Relaxed structures from a DFT study of a single Ru adatom on Ru(0001) with Ga in a quarter of its top layer

They can include metastable forms and reference structures, such as a clean host or a free molecule. Learned potentials proposed many of the starting structures, and made any amorphous part.

A clean slab (Ga4Ru60, net moment 10.7 μB), relaxed in r2SCAN+rVV10 with the first 32 atoms held:
64
Lattice="10.7864 0 0 5.3932 9.3413 0 0 0 21.9" pbc="T T F"
Ru 0 -0.001 2
Ru 2.696 -0.001 2
Ru 5.393 -0.001 2
Ru 8.089 -0.001 2
Ru 1.348 2.335 2
Ru 4.045 2.335 2
Ru 6.741 2.335 2
Ru 9.438 2.335 2
Ru 2.696 4.67 2
Ru 5.393 4.67 2
Ru 8.089 4.67 2
Ru 10.786 4.67 2
Ru 4.045 7.005 2
Ru 6.741 7.005 2
Ru 9.438 7.005 2
Ru 12.134 7.005 2
Ru 2.696 1.556 4.127
Ru 5.393 1.556 4.127
Ru 8.089 1.556 4.127
Ru 10.786 1.556 4.127
Ru 4.045 3.892 4.127
Ru 6.741 3.892 4.127
Ru 9.438 3.892 4.127
Ru 12.134 3.892 4.127
Ru 5.393 6.227 4.127
Ru 8.089 6.227 4.127
Ru 10.786 6.227 4.127
Ru 13.483 6.227 4.127
Ru 6.741 8.562 4.127
Ru 9.438 8.562 4.127
Ru 12.134 8.562 4.127
Ru 14.831 8.562 4.127
Ru 0 -0.001 6.237
Ru 2.696 0.016 6.23
Ru 5.393 -0.001 6.237
Ru 8.089 0.016 6.23
Ru 1.363 2.326 6.23
Ru 4.03 2.326 6.23
Ru 6.756 2.326 6.23
Ru 9.423 2.326 6.23
Ru 2.696 4.67 6.237
Ru 5.393 4.687 6.23
Ru 8.089 4.67 6.237
Ru 10.786 4.687 6.23
Ru 4.059 6.997 6.23
Ru 6.726 6.997 6.23
Ru 9.453 6.997 6.23
Ru 12.12 6.997 6.23
Ru 5.393 1.557 8.315
Ru 10.786 1.557 8.315
Ru 4.045 3.891 8.315
Ru 6.741 3.891 8.315
Ru 9.438 3.891 8.315
Ru 12.134 3.891 8.315
Ru 8.089 6.227 8.315
Ru 13.483 6.227 8.315
Ru 6.742 8.562 8.315
Ru 9.437 8.562 8.315
Ru 12.135 8.562 8.315
Ru 14.83 8.562 8.315
Ga 2.696 1.556 8.559
Ga 8.089 1.556 8.559
Ga 5.393 6.227 8.559
Ga 10.786 6.227 8.559

A clean slab (Ga4Ru60), relaxed in PBEsol with the first 32 atoms held:
64
Lattice="10.7644 0 0 5.3822 9.3222 0 0 0 21.8553" pbc="T T F"
Ru 0 -0.001 1.996
Ru 2.691 -0.001 1.996
Ru 5.382 -0.001 1.996
Ru 8.073 -0.001 1.996
Ru 1.345 2.33 1.996
Ru 4.036 2.33 1.996
Ru 6.727 2.33 1.996
Ru 9.418 2.33 1.996
Ru 2.691 4.66 1.996
Ru 5.382 4.66 1.996
Ru 8.073 4.66 1.996
Ru 10.764 4.66 1.996
Ru 4.036 6.991 1.996
Ru 6.727 6.991 1.996
Ru 9.418 6.991 1.996
Ru 12.11 6.991 1.996
Ru 2.691 1.553 4.118
Ru 5.382 1.553 4.118
Ru 8.073 1.553 4.118
Ru 10.764 1.553 4.118
Ru 4.036 3.884 4.118
Ru 6.727 3.884 4.118
Ru 9.418 3.884 4.118
Ru 12.11 3.884 4.118
Ru 5.382 6.214 4.118
Ru 8.073 6.214 4.118
Ru 10.764 6.214 4.118
Ru 13.455 6.214 4.118
Ru 6.727 8.545 4.118
Ru 9.418 8.545 4.118
Ru 12.11 8.545 4.118
Ru 14.801 8.545 4.118
Ru 0 -0.001 6.235
Ru 2.691 0.015 6.218
Ru 5.382 -0.001 6.235
Ru 8.073 0.015 6.218
Ru 1.359 2.322 6.218
Ru 4.022 2.322 6.218
Ru 6.741 2.322 6.218
Ru 9.404 2.322 6.218
Ru 2.691 4.66 6.235
Ru 5.382 4.677 6.218
Ru 8.073 4.66 6.235
Ru 10.764 4.677 6.218
Ru 4.05 6.983 6.218
Ru 6.713 6.983 6.218
Ru 9.432 6.983 6.218
Ru 12.096 6.983 6.218
Ru 5.382 1.551 8.292
Ru 10.764 1.551 8.292
Ru 4.034 3.885 8.292
Ru 6.729 3.885 8.292
Ru 9.416 3.885 8.292
Ru 12.112 3.885 8.292
Ru 8.073 6.212 8.292
Ru 13.455 6.212 8.292
Ru 6.725 8.546 8.292
Ru 9.421 8.546 8.292
Ru 12.107 8.546 8.292
Ru 14.803 8.546 8.292
Ga 2.691 1.553 8.54
Ga 8.073 1.553 8.54
Ga 5.382 6.214 8.54
Ga 10.764 6.214 8.54

A clean slab (Ga4Ru60), relaxed in RPBE with the first 32 atoms held:
64
Lattice="10.9376 0 0 5.4688 9.4723 0 0 0 22.207" pbc="T T F"
Ru 0 -0.001 2.028
Ru 2.734 -0.001 2.028
Ru 5.468 -0.001 2.028
Ru 8.203 -0.001 2.028
Ru 1.367 2.367 2.028
Ru 4.101 2.367 2.028
Ru 6.836 2.367 2.028
Ru 9.57 2.367 2.028
Ru 2.734 4.735 2.028
Ru 5.468 4.735 2.028
Ru 8.203 4.735 2.028
Ru 10.937 4.735 2.028
Ru 4.101 7.104 2.028
Ru 6.836 7.104 2.028
Ru 9.57 7.104 2.028
Ru 12.304 7.104 2.028
Ru 2.734 1.578 4.184
Ru 5.468 1.578 4.184
Ru 8.203 1.578 4.184
Ru 10.937 1.578 4.184
Ru 4.101 3.946 4.184
Ru 6.836 3.946 4.184
Ru 9.57 3.946 4.184
Ru 12.304 3.946 4.184
Ru 5.468 6.314 4.184
Ru 8.203 6.314 4.184
Ru 10.937 6.314 4.184
Ru 13.672 6.314 4.184
Ru 6.836 8.682 4.184
Ru 9.57 8.682 4.184
Ru 12.304 8.682 4.184
Ru 15.039 8.682 4.184
Ru 0 -0.001 6.335
Ru 2.734 0.018 6.315
Ru 5.468 -0.001 6.335
Ru 8.203 0.018 6.315
Ru 1.383 2.358 6.315
Ru 4.085 2.358 6.315
Ru 6.852 2.358 6.315
Ru 9.554 2.358 6.315
Ru 2.734 4.735 6.335
Ru 8.203 4.735 6.335
Ru 5.468 4.754 6.315
Ru 10.937 4.754 6.315
Ru 4.118 7.094 6.315
Ru 6.819 7.094 6.315
Ru 9.586 7.094 6.315
Ru 12.288 7.094 6.315
Ru 5.468 1.576 8.419
Ru 10.937 1.576 8.419
Ru 4.099 3.947 8.419
Ru 6.838 3.947 8.419
Ru 9.568 3.947 8.419
Ru 12.306 3.947 8.419
Ru 8.203 6.312 8.419
Ru 13.672 6.312 8.419
Ru 6.834 8.683 8.419
Ru 9.572 8.683 8.419
Ru 12.302 8.683 8.419
Ru 15.041 8.683 8.419
Ga 2.734 1.578 8.701
Ga 8.203 1.578 8.701
Ga 5.468 6.314 8.701
Ga 10.937 6.314 8.701
